Relaxed point defects in Ge19Sn3Si4 (P1)

Each is one defect in a periodic cell, named by the atoms that it adds and removes. Nearby atoms may have rearranged, and its site needn't be the most stable one. Unless it was free, the lattice is the bulk crystal's, which may come from another functional.

One Si vacancy (Ge76Si15Sn12, charge -4), loosely relaxed in r2SCAN+rVV10:
103
Lattice="-11.3097 -0.0379 -0.0004 5.6218 0.0393 11.232 0.0655 19.4959 0.0355" pbc="T T T"
Ge -9.836 9.754 0.032
Ge -7.018 12.589 0.042
Ge -9.772 4.151 0.077
Ge -4.115 4.17 0.062
Sn -6.646 18.303 0.385
Sn -0.991 18.326 0.366
Ge -5.619 2.749 1.388
Ge 0.041 2.749 1.397
Ge -8.451 5.67 1.436
Ge -2.791 5.684 1.428
Ge -5.626 8.342 1.42
Ge 0.028 8.37 1.423
Ge -2.812 11.201 1.411
Ge -5.664 14.103 1.447
Ge 0.006 14.083 1.431
Ge -8.474 16.744 1.403
Ge -2.802 16.733 1.367
Ge -8.479 11.221 1.458
Sn -4.661 18.188 2.411
Sn 0.883 18.093 2.502
Ge -7.088 4.157 2.766
Ge -1.428 4.176 2.763
Si -4.235 6.977 2.844
Si 1.413 7.002 2.849
Ge -7.065 9.762 2.821
Ge -1.403 9.793 2.831
Ge -4.273 12.592 2.805
Ge 1.452 12.716 2.89
Si -7.173 15.358 2.925
Si -1.419 15.434 2.889
Sn 0.998 1.249 3.325
Sn -4.655 1.286 3.33
Ge -5.61 5.524 4.222
Ge 0.047 5.538 4.223
Ge -8.458 8.318 4.234
Ge -2.794 8.328 4.23
Ge -5.666 11.181 4.246
Ge 0.017 11.229 4.223
Ge -2.813 13.962 4.195
Ge -8.366 2.683 4.272
Ge -2.705 2.724 4.288
Ge -5.707 16.729 4.275
Ge 0.296 16.32 4.389
Ge -8.737 14.278 4.464
Ge -0.946 1.311 5.245
Ge -6.593 1.305 5.254
Si -7.01 6.957 5.612
Si -1.353 6.971 5.615
Ge -4.198 9.78 5.627
Ge 1.45 9.816 5.631
Ge -7.107 12.695 5.557
Si -4.19 15.374 5.575
Ge -4.131 4.176 5.69
Ge 1.528 4.178 5.681
Ge -1.316 12.702 5.683
Sn -0.864 18.201 5.922
Sn -6.821 18.266 6.122
Ge 2.643 16.327 6.633
Ge 0.186 14.332 6.881
Ge -5.642 2.748 7.003
Ge 0.022 2.741 6.993
Ge 2.847 5.709 7.038
Ge -5.636 8.356 7.028
Ge 0.019 8.38 7.026
Ge -2.788 11.23 7.01
Ge 2.843 11.278 7.018
Ge -5.655 14.058 7.03
Ge -2.761 16.739 6.988
Ge -2.805 5.692 7.051
Sn 1.164 18.12 7.947
Sn -4.646 18.207 7.979
Ge -1.431 4.18 8.368
Ge 4.204 4.206 8.378
Si 1.401 7.006 8.449
Ge -1.423 9.789 8.437
Ge 4.22 9.813 8.416
Ge -4.266 12.588 8.413
Ge 1.326 12.672 8.363
Si 4.142 15.433 8.41
Si -4.254 6.99 8.462
Si -1.444 15.333 8.45
Sn 0.969 1.234 8.922
Sn -4.672 1.292 8.955
Ge -5.632 5.536 9.839
Ge 0.027 5.557 9.83
Ge 2.836 8.36 9.833
Ge -5.659 11.161 9.836
Ge 0.007 11.212 9.831
Ge -2.846 13.968 9.833
Ge 2.811 13.977 9.802
Ge -5.687 16.692 9.814
Ge -0.034 16.739 9.804
Ge 2.888 2.749 9.866
Ge -2.73 2.75 9.895
Ge -2.819 8.343 9.851
Ge -0.953 1.381 10.858
Ge 4.681 1.412 10.853
Si -1.375 6.983 11.23
Si 4.28 7.012 11.23
Ge 1.427 9.797 11.239
Ge 4.259 12.646 11.248
Si -4.218 15.379 11.198
Si 1.429 15.402 11.174

One Si vacancy (Ge76Si15Sn12, charge -1, atomic moments summing to 0.6 μB), loosely relaxed in r2SCAN+rVV10:
103
Lattice="-11.3097 -0.0379 -0.0004 5.6218 0.0393 11.232 0.0655 19.4959 0.0355" pbc="T T T"
Ge -9.857 9.758 0.036
Ge -7.033 12.597 0.025
Ge -9.768 4.16 0.077
Ge -4.112 4.175 0.066
Sn -6.642 18.336 0.371
Sn -0.953 18.324 0.404
Ge 0.056 2.748 1.395
Ge -5.612 2.753 1.385
Ge -8.455 5.674 1.439
Ge -2.791 5.683 1.433
Ge -5.635 8.346 1.412
Ge 0.017 8.359 1.421
Ge -8.48 11.219 1.45
Ge -2.822 11.184 1.41
Ge -5.666 14.064 1.445
Ge -0.005 14.051 1.375
Ge -2.784 16.735 1.387
Ge -8.458 16.753 1.383
Sn -4.642 18.207 2.416
Sn 0.911 18.058 2.579
Ge -7.084 4.165 2.756
Ge -1.419 4.169 2.764
Si -4.243 6.981 2.838
Ge -7.08 9.765 2.819
Ge -1.424 9.774 2.825
Ge -4.287 12.577 2.807
Si 1.406 7.001 2.85
Ge 1.393 12.697 2.859
Si -7.143 15.423 2.89
Si -1.418 15.358 2.859
Sn 1.048 1.247 3.305
Sn -4.659 1.301 3.34
Ge -5.607 5.519 4.216
Ge 0.027 5.548 4.226
Ge -8.468 8.312 4.232
Ge -2.837 8.35 4.233
Ge -5.74 11.235 4.242
Ge -0.004 11.201 4.217
Ge -2.841 13.937 4.192
Ge -8.36 2.709 4.273
Ge -2.689 2.706 4.29
Ge -8.758 14.325 4.319
Ge -5.691 16.743 4.267
Ge 0.292 16.145 4.412
Ge -0.894 1.288 5.199
Ge -6.595 1.34 5.259
Si -7.021 6.944 5.604
Si -1.38 6.99 5.614
Ge -4.268 9.804 5.625
Ge 1.439 9.806 5.627
Ge -7.183 12.764 5.627
Si -4.207 15.369 5.564
Ge -4.116 4.175 5.688
Ge 1.512 4.183 5.677
Ge -1.385 12.636 5.656
Sn -0.757 18.163 5.944
Sn -6.734 18.308 6.114
Ge 2.805 16.43 6.732
Ge 0.039 14.221 6.915
Ge -2.747 16.732 6.925
Ge 0.018 2.72 6.982
Ge -5.635 2.764 7.005
Ge 2.835 5.702 7.04
Ge -5.653 8.34 7.026
Ge 0.012 8.372 7.024
Ge -2.829 11.192 7.025
Ge 2.817 11.262 7.026
Ge -2.806 5.698 7.053
Ge -5.662 14.079 7.059
Sn 1.23 18.104 8.022
Sn -4.586 18.229 7.986
Ge -7.099 4.178 8.376
Ge -1.427 4.178 8.356
Si 1.397 7.005 8.448
Ge -1.43 9.779 8.432
Ge 4.218 9.801 8.414
Ge -4.275 12.584 8.408
Ge 1.345 12.682 8.374
Si -4.254 6.995 8.464
Si -1.467 15.38 8.451
Si 4.195 15.465 8.479
Sn 1.016 1.257 8.915
Sn -4.663 1.313 8.952
Ge -5.629 5.542 9.837
Ge 0.029 5.555 9.828
Ge 2.829 8.358 9.834
Ge -5.672 11.156 9.829
Ge -0.013 11.212 9.823
Ge -2.852 13.966 9.817
Ge 2.804 14.003 9.811
Ge -5.63 16.725 9.833
Ge -0.03 16.721 9.83
Ge -2.725 2.765 9.891
Ge 2.915 2.763 9.882
Ge -2.824 8.35 9.86
Ge -0.933 1.408 10.833
Ge 4.702 1.411 10.859
Si -1.381 6.982 11.228
Si 4.275 7.005 11.227
Ge 1.418 9.799 11.229
Ge 4.227 12.628 11.226
Si -4.201 15.389 11.197
Si 1.422 15.401 11.21

One Si vacancy (Ge76Si15Sn12, charge -3, atomic moments summing to 0.6 μB), loosely relaxed in r2SCAN+rVV10:
103
Lattice="-11.3097 -0.0379 -0.0004 5.6218 0.0393 11.232 0.0655 19.4959 0.0355" pbc="T T T"
Ge -9.845 9.76 0.036
Ge -4.201 9.754 0.019
Ge -7.029 12.594 0.034
Ge -9.773 4.154 0.078
Ge -4.116 4.177 0.061
Sn -6.64 18.306 0.366
Sn -0.982 18.328 0.351
Ge -5.617 2.751 1.382
Ge 0.042 2.75 1.396
Ge -8.454 5.672 1.44
Ge -2.794 5.686 1.431
Ge -5.633 8.339 1.426
Ge 0.022 8.368 1.423
Ge -2.818 11.198 1.42
Ge -0.005 14.073 1.413
Ge -2.792 16.732 1.363
Ge -8.477 16.759 1.397
Ge -8.478 11.222 1.458
Ge -5.667 14.087 1.45
Sn -4.65 18.193 2.406
Sn 0.867 18.097 2.506
Ge -7.089 4.158 2.763
Ge -1.426 4.177 2.762
Si -4.241 6.977 2.848
Ge -7.072 9.765 2.825
Ge -1.408 9.789 2.834
Ge -4.278 12.594 2.819
Si 1.41 7.003 2.852
Ge 1.42 12.705 2.878
Si -7.166 15.396 2.912
Si -1.416 15.418 2.879
Sn 1.015 1.249 3.313
Sn -4.652 1.294 3.33
Ge -5.612 5.52 4.223
Ge 0.04 5.543 4.227
Ge -8.466 8.319 4.238
Ge -2.813 8.34 4.231
Ge 0 11.224 4.232
Ge -2.811 13.954 4.204
Ge -8.364 2.689 4.274
Ge -2.695 2.721 4.289
Ge -5.698 11.205 4.251
Ge -5.7 16.741 4.273
Ge -8.737 14.283 4.4
Ge 0.327 16.27 4.366
Ge -0.928 1.301 5.23
Ge -6.586 1.319 5.253
Si -7.019 6.951 5.609
Si -1.364 6.982 5.615
Ge -4.232 9.786 5.633
Ge 1.443 9.816 5.634
Ge -7.144 12.713 5.6
Si -4.198 15.37 5.57
Ge -4.124 4.177 5.691
Ge 1.521 4.177 5.683
Ge -1.34 12.679 5.699
Sn -0.818 18.175 5.908
Sn -6.764 18.296 6.128
Ge 2.736 16.406 6.668
Ge 0.175 14.284 6.871
Ge 0.019 2.73 6.992
Ge -5.637 2.753 7.003
Ge 2.838 5.708 7.039
Ge -5.646 8.343 7.03
Ge 0.014 8.38 7.028
Ge -2.809 11.21 7.014
Ge 2.825 11.269 7.038
Ge -5.662 14.065 7.043
Ge -2.741 16.718 6.963
Ge -2.804 5.696 7.051
Sn 1.179 18.101 7.968
Sn -4.603 18.208 7.98
Ge -7.103 4.174 8.374
Ge -1.429 4.181 8.365
Ge -1.429 9.786 8.44
Ge 4.218 9.802 8.417
Ge -4.271 12.585 8.41
Ge 1.31 12.662 8.378
Si -1.435 15.317 8.434
Si 4.159 15.448 8.434
Si -4.254 6.99 8.465
Si 1.4 7.01 8.451
Sn 0.994 1.235 8.916
Sn -4.665 1.296 8.951
Ge -5.632 5.537 9.838
Ge 0.025 5.561 9.83
Ge 2.832 8.361 9.841
Ge -5.668 11.161 9.834
Ge -0.001 11.2 9.843
Ge -2.853 13.972 9.823
Ge 2.801 13.979 9.798
Ge -5.661 16.698 9.814
Ge -0.033 16.709 9.804
Ge -2.729 2.759 9.893
Ge 2.895 2.761 9.868
Ge -2.824 8.348 9.856
Ge -0.945 1.39 10.841
Ge 4.686 1.417 10.848
Si -1.38 6.985 11.232
Si 4.277 7.009 11.23
Ge 4.242 12.641 11.241
Si -4.212 15.382 11.201
Si 1.427 15.395 11.186

One interstitial Sn atom (Ge76Si16Sn13, charge +2), relaxed in r2SCAN+rVV10:
105
Lattice="-11.3097 -0.0379 -0.0004 5.6218 0.0393 11.232 0.0655 19.4959 0.0355" pbc="T T T"
Ge -9.761 4.167 0.072
Ge -4.114 4.185 0.076
Sn -6.616 18.321 0.333
Sn -1.079 18.338 0.285
Ge -8.467 16.7 1.343
Ge -2.772 16.66 1.348
Ge -5.603 2.757 1.401
Ge 0.026 2.798 1.375
Ge -8.444 5.667 1.441
Ge -2.797 5.694 1.431
Ge -5.626 8.32 1.418
Ge 0.026 8.345 1.424
Ge -8.461 11.14 1.411
Ge -2.811 11.16 1.411
Ge -5.647 14.028 1.415
Ge 0.013 14.038 1.422
Sn -4.565 18.199 2.379
Sn 0.862 18.186 2.359
Ge -7.08 4.158 2.761
Ge -1.433 4.199 2.758
Si -4.245 6.966 2.847
Si 1.413 6.985 2.845
Ge -7.073 9.716 2.816
Ge -1.42 9.743 2.822
Ge -4.273 12.542 2.797
Ge 1.399 12.566 2.801
Si -7.121 15.34 2.849
Si -1.456 15.328 2.869
Sn -7.588 19.156 3.226
Sn -4.614 1.304 3.337
Sn 0.887 1.336 3.353
Ge -5.624 5.524 4.224
Ge 0.038 5.544 4.22
Ge -8.465 8.289 4.23
Ge -2.806 8.303 4.231
Ge -5.652 11.118 4.221
Ge 0.002 11.15 4.222
Ge -8.489 13.905 4.206
Ge -2.848 13.912 4.206
Ge -5.661 16.693 4.214
Ge -8.374 2.726 4.292
Ge -2.705 2.774 4.299
Ge -0.042 16.68 4.254
Ge -6.549 1.405 5.323
Ge -0.991 1.379 5.309
Si -7.018 6.949 5.613
Si -1.355 6.967 5.616
Ge -4.21 9.74 5.627
Ge 1.441 9.764 5.624
Ge -7.04 12.557 5.628
Ge -1.388 12.583 5.64
Si -4.198 15.343 5.58
Si 1.465 15.365 5.57
Ge -4.127 4.214 5.692
Ge 1.495 4.203 5.705
Sn -0.994 18.336 6.029
Sn -6.621 18.311 6.119
Ge 0.014 2.778 7.03
Ge 2.843 5.715 7.041
Ge -5.641 8.331 7.031
Ge 0.013 8.355 7.032
Ge -2.825 11.172 7.029
Ge 2.828 11.193 7.024
Ge -5.66 14.037 7.024
Ge 0.005 14.06 7.026
Ge -2.796 16.721 6.977
Ge 2.837 16.735 7.009
Ge -5.594 2.825 7.073
Ge -2.801 5.707 7.058
Sn 1.001 18.227 8.048
Sn -4.566 18.204 8.098
Ge -1.444 4.202 8.383
Ge 4.198 4.243 8.399
Ge -1.434 9.751 8.435
Ge 4.222 9.77 8.427
Ge -4.29 12.554 8.412
Ge 1.369 12.569 8.41
Si -4.258 6.981 8.463
Si 1.394 6.994 8.457
Si -1.49 15.336 8.46
Si 4.172 15.359 8.467
Sn -4.655 1.317 8.979
Sn 1 1.33 8.956
Ge -5.628 5.548 9.85
Ge 0.025 5.553 9.839
Ge 2.834 8.335 9.84
Ge -5.668 11.129 9.837
Ge -0.011 11.15 9.839
Ge -2.857 13.92 9.821
Ge 2.802 13.934 9.818
Ge -5.702 16.667 9.83
Ge -0.035 16.66 9.82
Ge -2.717 2.765 9.91
Ge 2.921 2.791 9.898
Ge -2.82 8.317 9.851
Ge -0.932 1.418 10.859
Ge 4.695 1.436 10.851
Si -1.373 6.972 11.233
Si 4.278 7.004 11.236
Ge -4.228 9.749 11.246
Ge 1.427 9.765 11.243
Si -4.241 15.334 11.178
Si 1.429 15.348 11.183
Ge -1.404 12.587 11.252
Ge 4.253 12.602 11.253

One interstitial Sn atom (Ge76Si16Sn13, charge -2), relaxed in r2SCAN+rVV10:
105
Lattice="-11.3097 -0.0379 -0.0004 5.6218 0.0393 11.232 0.0655 19.4959 0.0355" pbc="T T T"
Ge -9.813 4.201 0.033
Ge -7.048 12.569 0.028
Ge -1.396 12.603 0.024
Ge -4.114 4.179 0.054
Sn -6.738 18.366 0.411
Sn -1.049 18.382 0.405
Ge 0.16 2.726 1.426
Ge -5.616 2.755 1.376
Ge -8.448 5.649 1.434
Ge -2.747 5.644 1.424
Ge -5.621 8.324 1.416
Ge 0.022 8.353 1.403
Ge -8.481 11.155 1.415
Ge -2.829 11.181 1.409
Ge -5.664 14.062 1.414
Ge -0.014 14.084 1.415
Ge -8.56 16.736 1.44
Ge -2.848 16.749 1.351
Sn -8.996 1.215 1.971
Sn -4.699 18.204 2.402
Sn 0.932 18.342 2.484
Ge -7.071 4.157 2.807
Ge -1.336 4.17 2.772
Si -4.206 6.963 2.826
Si 1.422 7.005 2.825
Ge -7.073 9.735 2.813
Ge -1.42 9.765 2.812
Ge -4.286 12.578 2.79
Ge 1.372 12.596 2.794
Si -7.149 15.365 2.843
Si -1.502 15.387 2.835
Sn -4.572 1.311 3.291
Ge -5.593 5.556 4.226
Ge 0.038 5.603 4.219
Ge -8.462 8.304 4.218
Ge -2.819 8.335 4.218
Ge -5.683 11.171 4.212
Ge -0.007 11.176 4.223
Ge -8.542 13.96 4.201
Ge -2.864 13.955 4.192
Ge -5.73 16.707 4.245
Ge -8.429 2.616 4.277
Ge -2.665 2.765 4.261
Ge -0.156 16.779 4.271
Sn 1.624 0.335 5.011
Ge -6.476 1.419 5.186
Ge -0.926 1.367 5.223
Ge 1.468 4.19 5.634
Si -7.021 6.956 5.605
Si -1.381 6.989 5.6
Ge -4.241 9.772 5.602
Ge 1.429 9.771 5.618
Ge -7.093 12.6 5.626
Ge -1.407 12.619 5.631
Si -4.252 15.352 5.566
Si 1.4 15.443 5.553
Ge -4.112 4.189 5.682
Sn -6.726 18.379 5.999
Sn -1.226 18.391 6.096
Ge -5.591 2.764 7.021
Ge -0.046 2.792 6.993
Ge -2.812 5.712 7.043
Ge 2.82 5.69 7.001
Ge -5.665 8.364 7.012
Ge -0.001 8.36 7.023
Ge -2.851 11.196 7.015
Ge 2.8 11.211 7.021
Ge -5.705 14.066 7.028
Ge -0.024 14.111 7.025
Ge 2.796 16.773 7.014
Ge -2.91 16.673 7.059
Sn 0.906 18.24 8.022
Sn -4.733 18.205 8.053
Ge -7.083 4.201 8.341
Ge -1.445 4.231 8.394
Si -4.26 7.022 8.424
Si 1.4 6.997 8.436
Ge -1.446 9.772 8.424
Ge 4.208 9.797 8.428
Ge -4.307 12.587 8.406
Ge 1.346 12.607 8.404
Si -1.505 15.364 8.497
Si 4.144 15.401 8.482
Sn 1.045 1.366 8.872
Sn -4.64 1.299 8.986
Ge -5.627 5.582 9.783
Ge 0.029 5.581 9.839
Ge -2.828 8.334 9.841
Ge 2.821 8.348 9.829
Ge -5.691 11.169 9.838
Ge -0.033 11.181 9.833
Ge -2.884 13.945 9.835
Ge 2.767 13.973 9.822
Ge -2.709 2.775 9.918
Ge 2.951 2.815 9.869
Ge -5.757 16.704 9.886
Ge -0.107 16.738 9.882
Ge -0.853 1.421 10.778
Ge 4.702 1.466 10.876
Si -1.383 6.984 11.234
Si 4.276 7.003 11.209
Ge -4.244 9.772 11.232
Ge 1.414 9.784 11.229
Si -4.242 15.384 11.196
Si 1.397 15.4 11.179

One interstitial Sn atom (Ge76Si16Sn13, charge -4), relaxed in r2SCAN+rVV10:
105
Lattice="-11.3097 -0.0379 -0.0004 5.6218 0.0393 11.232 0.0655 19.4959 0.0355" pbc="T T T"
Ge -9.75 4.182 0.037
Si -1.291 6.906 0.021
Ge -4.047 4.161 0.086
Sn -1.003 18.348 0.307
Sn -6.672 18.357 0.425
Ge -5.565 2.743 1.396
Ge 0.229 2.671 1.388
Ge -8.404 5.659 1.425
Ge -5.556 8.302 1.421
Ge 0.076 8.329 1.41
Ge -8.423 11.131 1.417
Ge -2.77 11.174 1.41
Ge -5.623 14.02 1.392
Ge 0.037 14.067 1.382
Ge -8.512 16.725 1.418
Ge -2.796 16.742 1.355
Ge -2.667 5.566 1.505
Sn -8.877 1.217 1.899
Sn -4.646 18.203 2.439
Sn 0.944 18.367 2.401
Ge -7.033 4.172 2.783
Si -9.846 6.945 2.842
Si -4.145 6.94 2.842
Ge -7.017 9.706 2.821
Ge -1.365 9.751 2.81
Ge -4.243 12.559 2.79
Ge 1.428 12.591 2.789
Si -7.092 15.333 2.806
Si -1.459 15.341 2.813
Ge -1.263 4.022 2.862
Sn -4.574 1.321 3.368
Ge -8.331 2.59 4.213
Ge -5.573 5.572 4.224
Ge 0.101 5.552 4.231
Ge -8.429 8.293 4.233
Ge -2.748 8.306 4.223
Ge -5.627 11.142 4.216
Ge 0.026 11.186 4.218
Ge -8.476 13.942 4.204
Ge -2.868 13.981 4.196
Ge -5.778 16.728 4.247
Ge -0.043 16.698 4.193
Ge -2.609 2.647 4.432
Sn 1.13 0.541 4.823
Ge -6.488 1.36 5.285
Sn -7.558 18.448 5.265
Ge 1.534 4.112 5.624
Si -6.996 6.945 5.621
Si -1.319 6.949 5.611
Ge -4.182 9.737 5.605
Ge 1.464 9.775 5.62
Ge -7.031 12.576 5.626
Ge -1.393 12.624 5.621
Si -4.225 15.417 5.595
Si 1.445 15.386 5.588
Ge -4.108 4.192 5.653
Sn -1.09 18.377 5.986
Ge -2.078 1.371 6.479
Ge 0.016 2.642 6.944
Ge -2.744 5.651 7.048
Ge 2.856 5.663 7.011
Ge -5.602 8.321 7.012
Ge 0.057 8.335 7.022
Ge -2.801 11.177 7.009
Ge 2.861 11.193 7.03
Ge -5.656 14.061 7.017
Ge 0 14.078 7.033
Ge 2.866 16.748 7.014
Ge -5.531 2.753 7.061
Ge -2.854 16.748 7.077
Sn -4.931 18.248 7.674
Sn 0.959 18.193 8.027
Ge -7.04 4.183 8.358
Ge -1.302 4.19 8.384
Si -4.19 6.984 8.425
Ge -7.042 9.717 8.429
Ge -1.389 9.754 8.409
Ge -4.259 12.572 8.389
Ge 1.398 12.595 8.405
Si 1.465 6.986 8.453
Si -1.487 15.355 8.48
Si 4.225 15.409 8.481
Sn -4.462 1.197 8.913
Sn 1.108 1.327 8.906
Ge -5.571 5.561 9.795
Ge -2.768 8.322 9.833
Ge -5.634 11.143 9.821
Ge 0.03 11.15 9.826
Ge -2.841 13.923 9.826
Ge 2.825 13.982 9.808
Ge -5.591 16.762 9.751
Ge -2.644 2.783 9.901
Ge 3.014 2.789 9.894
Ge 0.097 5.581 9.865
Ge 2.892 8.308 9.858
Ge -0.083 16.711 9.884
Ge -0.803 1.422 10.787
Ge 4.819 1.44 10.802
Si -1.328 6.982 11.238
Ge -4.19 9.75 11.231
Ge 1.478 9.765 11.234
Ge -1.381 12.572 11.236
Ge 4.278 12.621 11.23
Si -4.198 15.39 11.159
Si 1.441 15.388 11.181

One interstitial Sn atom (Ge76Si16Sn13, charge +1, atomic moments summing to 0.5 μB), relaxed in r2SCAN+rVV10:
105
Lattice="-11.3097 -0.0379 -0.0004 5.6218 0.0393 11.232 0.0655 19.4959 0.0355" pbc="T T T"
Ge -9.844 9.706 0.019
Ge -7.017 12.549 0.023
Ge -9.757 4.153 0.078
Ge -4.121 4.171 0.083
Sn -6.605 18.304 0.33
Sn -1.081 18.337 0.281
Ge -5.62 2.735 1.397
Ge 0.017 2.793 1.385
Ge -8.442 5.662 1.44
Ge -2.802 5.687 1.434
Ge -5.623 8.321 1.421
Ge 0.031 8.342 1.426
Ge -8.457 11.143 1.413
Ge -2.803 11.164 1.411
Ge -5.643 14.033 1.42
Ge 0.022 14.048 1.423
Ge -8.458 16.707 1.363
Ge -2.784 16.685 1.364
Sn 0.856 18.188 2.348
Sn -4.6 18.182 2.406
Ge -7.086 4.149 2.762
Ge -1.437 4.199 2.769
Si -4.243 6.965 2.85
Si 1.42 6.984 2.847
Ge -7.067 9.721 2.818
Ge -1.412 9.745 2.824
Ge -4.264 12.547 2.8
Ge 1.404 12.568 2.804
Si -7.113 15.342 2.863
Si -1.455 15.336 2.865
Sn -7.735 19.404 3.039
Sn -4.623 1.299 3.343
Sn 0.822 1.338 3.393
Ge -5.624 5.521 4.223
Ge 0.041 5.547 4.221
Ge -8.457 8.289 4.231
Ge -2.8 8.304 4.233
Ge -5.645 11.12 4.223
Ge 0.014 11.147 4.226
Ge -8.479 13.903 4.21
Ge -2.83 13.907 4.211
Ge -5.645 16.665 4.238
Ge -8.383 2.709 4.287
Ge -2.722 2.773 4.298
Ge -0.036 16.682 4.252
Ge -6.535 1.405 5.314
Ge -1.038 1.374 5.346
Si -7.016 6.945 5.613
Si -1.352 6.966 5.62
Ge -4.206 9.736 5.631
Ge 1.451 9.759 5.628
Ge -7.03 12.557 5.638
Ge -1.377 12.574 5.641
Si -4.178 15.33 5.583
Si 1.469 15.364 5.572
Ge -4.136 4.211 5.697
Ge 1.494 4.198 5.702
Sn -6.658 18.319 5.998
Sn -1.002 18.319 6.042
Ge 0.011 2.779 7.033
Ge 2.844 5.711 7.04
Ge -5.639 8.325 7.036
Ge 0.019 8.352 7.036
Ge -2.821 11.172 7.033
Ge 2.836 11.191 7.028
Ge -5.648 14.036 7.03
Ge 0.007 14.059 7.027
Ge -2.812 16.72 7.009
Ge 2.852 16.746 6.987
Ge -5.599 2.817 7.074
Ge -2.8 5.701 7.057
Sn -4.649 18.2 8.037
Sn 1.018 18.219 8.043
Ge -1.45 4.196 8.395
Ge 4.206 4.245 8.397
Ge -1.428 9.749 8.437
Ge 4.227 9.767 8.433
Ge -4.282 12.555 8.422
Ge 1.377 12.572 8.414
Si -4.252 6.977 8.468
Si 1.397 6.988 8.461
Si -1.477 15.341 8.467
Si 4.18 15.368 8.461
Sn 1.012 1.33 8.943
Sn -4.654 1.292 8.974
Ge 0.027 5.547 9.846
Ge 2.839 8.329 9.845
Ge -5.66 11.127 9.842
Ge -0.006 11.152 9.84
Ge -2.847 13.926 9.829
Ge 2.813 13.941 9.818
Ge -5.693 16.671 9.829
Ge -0.017 16.658 9.824
Ge -2.72 2.745 9.913
Ge 2.924 2.795 9.894
Ge -5.622 5.541 9.855
Ge -2.815 8.316 9.854
Ge -0.921 1.394 10.84
Ge 4.692 1.435 10.849
Si -1.369 6.97 11.236
Si 4.281 6.996 11.242
Ge 1.434 9.765 11.245
Si -4.229 15.348 11.183
Si 1.444 15.349 11.191
Ge 4.264 12.607 11.252

One interstitial Sn atom (Ge76Si16Sn13, charge -1, atomic moments summing to 0.5 μB), loosely relaxed in r2SCAN+rVV10:
105
Lattice="-11.3097 -0.0379 -0.0004 5.6218 0.0393 11.232 0.0655 19.4959 0.0355" pbc="T T T"
Ge -9.817 4.215 0.027
Ge -7.043 12.574 0.031
Ge -4.108 4.184 0.05
Sn -6.727 18.356 0.415
Sn -1.081 18.394 0.39
Ge 0.136 2.745 1.404
Ge -5.6 2.759 1.375
Ge -2.743 5.647 1.418
Ge -8.449 5.664 1.419
Ge -5.616 8.326 1.414
Ge 0.024 8.356 1.407
Ge -8.475 11.158 1.415
Ge -2.827 11.18 1.403
Ge -5.662 14.067 1.418
Ge -0.009 14.08 1.415
Ge -8.551 16.734 1.431
Ge -2.849 16.748 1.376
Sn -9.009 1.254 1.93
Sn -4.703 18.201 2.419
Sn 0.913 18.323 2.446
Ge -7.049 4.188 2.772
Ge -1.349 4.166 2.774
Si -4.2 6.962 2.822
Si 1.423 7.003 2.829
Ge -7.068 9.737 2.812
Ge -1.419 9.767 2.811
Ge -4.284 12.575 2.789
Ge 1.375 12.595 2.796
Si -1.494 15.384 2.844
Si -7.152 15.364 2.852
Sn -4.591 1.31 3.301
Ge -8.397 2.651 4.229
Ge -5.582 5.554 4.221
Ge 0.049 5.583 4.219
Ge -8.458 8.305 4.217
Ge -2.808 8.33 4.219
Ge -5.673 11.165 4.216
Ge -0.006 11.174 4.222
Ge -8.533 13.95 4.208
Ge -2.862 13.952 4.197
Ge -2.679 2.763 4.261
Ge -5.737 16.706 4.257
Ge -0.144 16.766 4.281
Sn 1.555 0.343 4.915
Ge -6.495 1.424 5.209
Ge -0.971 1.355 5.259
Ge 1.47 4.159 5.641
Si -7.021 6.95 5.599
Si -1.366 6.985 5.604
Ge -4.232 9.765 5.606
Ge 1.433 9.771 5.617
Ge -7.082 12.593 5.632
Ge -1.404 12.616 5.633
Si -4.253 15.35 5.57
Si 1.411 15.433 5.562
Ge -4.108 4.195 5.686
Sn -6.719 18.38 6.017
Sn -1.231 18.367 6.101
Ge -5.592 2.778 7.026
Ge -0.051 2.782 7.012
Ge -2.804 5.715 7.045
Ge 2.822 5.681 6.993
Ge -5.662 8.359 7.01
Ge 0.004 8.365 7.025
Ge -2.847 11.196 7.017
Ge 2.803 11.211 7.023
Ge -5.702 14.064 7.035
Ge -0.025 14.107 7.028
Ge 2.793 16.781 7.021
Ge -2.917 16.667 7.07
Sn 0.898 18.239 8.028
Sn -4.728 18.211 8.063
Ge -7.083 4.207 8.344
Ge -1.449 4.226 8.399
Si -4.254 7.024 8.424
Si 1.398 6.99 8.429
Ge -1.441 9.776 8.425
Ge 4.209 9.794 8.426
Ge -4.306 12.583 8.41
Ge 1.349 12.607 8.407
Si -1.505 15.359 8.504
Si 4.142 15.406 8.484
Sn 1.029 1.355 8.898
Sn -4.647 1.309 8.986
Ge -5.629 5.593 9.78
Ge 0.03 5.578 9.838
Ge -2.825 8.339 9.838
Ge 2.823 8.341 9.823
Ge -5.686 11.162 9.837
Ge -0.03 11.184 9.837
Ge -2.884 13.942 9.839
Ge 2.772 13.973 9.823
Ge -2.715 2.775 9.927
Ge 2.941 2.815 9.858
Ge -5.76 16.711 9.89
Ge -0.1 16.73 9.885
Ge -0.871 1.415 10.797
Ge 4.693 1.474 10.865
Si -1.377 6.992 11.227
Si 4.28 7.009 11.21
Ge -4.239 9.772 11.235
Ge 1.416 9.781 11.224
Si -4.243 15.384 11.195
Si 1.408 15.399 11.184
Ge 4.23 12.639 11.253
